Relaxed point defects in Ta2SrO6 (P42/mnm)

Each is one defect in a periodic cell, named by the atoms that it adds and removes. Nearby atoms may have rearranged, and its site needn't be the most stable one. Unless it was free, the lattice is the bulk crystal's, which may come from another functional.

One interstitial He atom (HeO48Sr8Ta16), relaxed in r2SCAN with the lattice free:
73
Lattice="9.8353 -0.0173 -0.0002 -0.0173 9.9127 0 14.7269 14.8431 9.7183" pbc="T T T"
Sr 4.891 0.259 0.001
O 6.932 1.417 0
O 1.442 1.731 0.006
O 3.472 2.95 0.007
O 8.178 3.424 -0.001
Ta 7.43 2.508 1.626
Ta 7.294 7.39 1.607
Ta 2.5 7.48 1.611
Ta 12.203 12.346 1.627
O 10.867 3.839 1.925
O 6.06 3.91 1.879
O 5.942 8.791 1.907
O 10.956 8.885 1.854
O 8.625 5.931 1.98
O 3.885 6.124 2.04
O 3.688 10.914 2.013
O 8.804 11.054 2.059
O 11.106 6.385 2.718
O 8.497 8.49 2.71
O 6.219 11.29 2.743
O 13.385 13.489 2.748
O 6.32 6.362 3.029
O 13.333 8.466 3.033
O 8.444 13.413 3.049
O 11.202 11.324 3.056
Ta 9.767 4.941 3.217
Ta 4.992 4.955 3.223
Ta 9.902 9.873 3.214
Ta 14.681 9.855 3.224
Sr 7.582 7.686 4.849
O 10.787 9.086 4.85
O 8.758 10.272 4.85
O 14.046 10.855 4.849
Sr 17.051 12.071 4.849
He 9.804 12.353 4.849
Sr 12.466 12.605 4.849
O 15.545 13.905 4.85
O 13.879 15.547 4.849
O 8.89 15.645 4.849
Sr 12.102 17.025 4.85
O 15.559 9.067 4.85
O 10.886 14.404 4.85
Ta 19.587 14.835 6.483
Ta 14.812 14.852 6.475
Ta 9.887 19.787 6.484
Ta 14.665 19.765 6.475
O 11.202 11.325 6.642
O 18.278 13.396 6.65
O 16.138 16.258 6.669
O 13.315 18.379 6.666
O 16.054 11.273 6.957
O 13.385 13.489 6.952
O 11.088 16.299 6.982
O 18.315 18.385 6.99
O 18.622 20.95 7.639
O 18.442 15.826 7.72
O 13.703 16.019 7.659
O 13.506 20.809 7.687
O 20.685 13.735 7.774
O 15.878 13.807 7.82
O 15.76 18.686 7.792
O 20.774 18.781 7.845
Ta 22.042 12.329 8.072
Ta 17.247 12.403 8.072
Ta 17.116 17.285 8.092
Ta 12.318 17.375 8.088
Sr 24.267 14.88 9.708
Sr 19.34 19.845 9.709
Sr 14.692 20.067 9.699
O 16.733 21.225 9.699
O 21.078 21.522 9.694
O 23.108 22.74 9.693
O 17.978 23.232 9.7
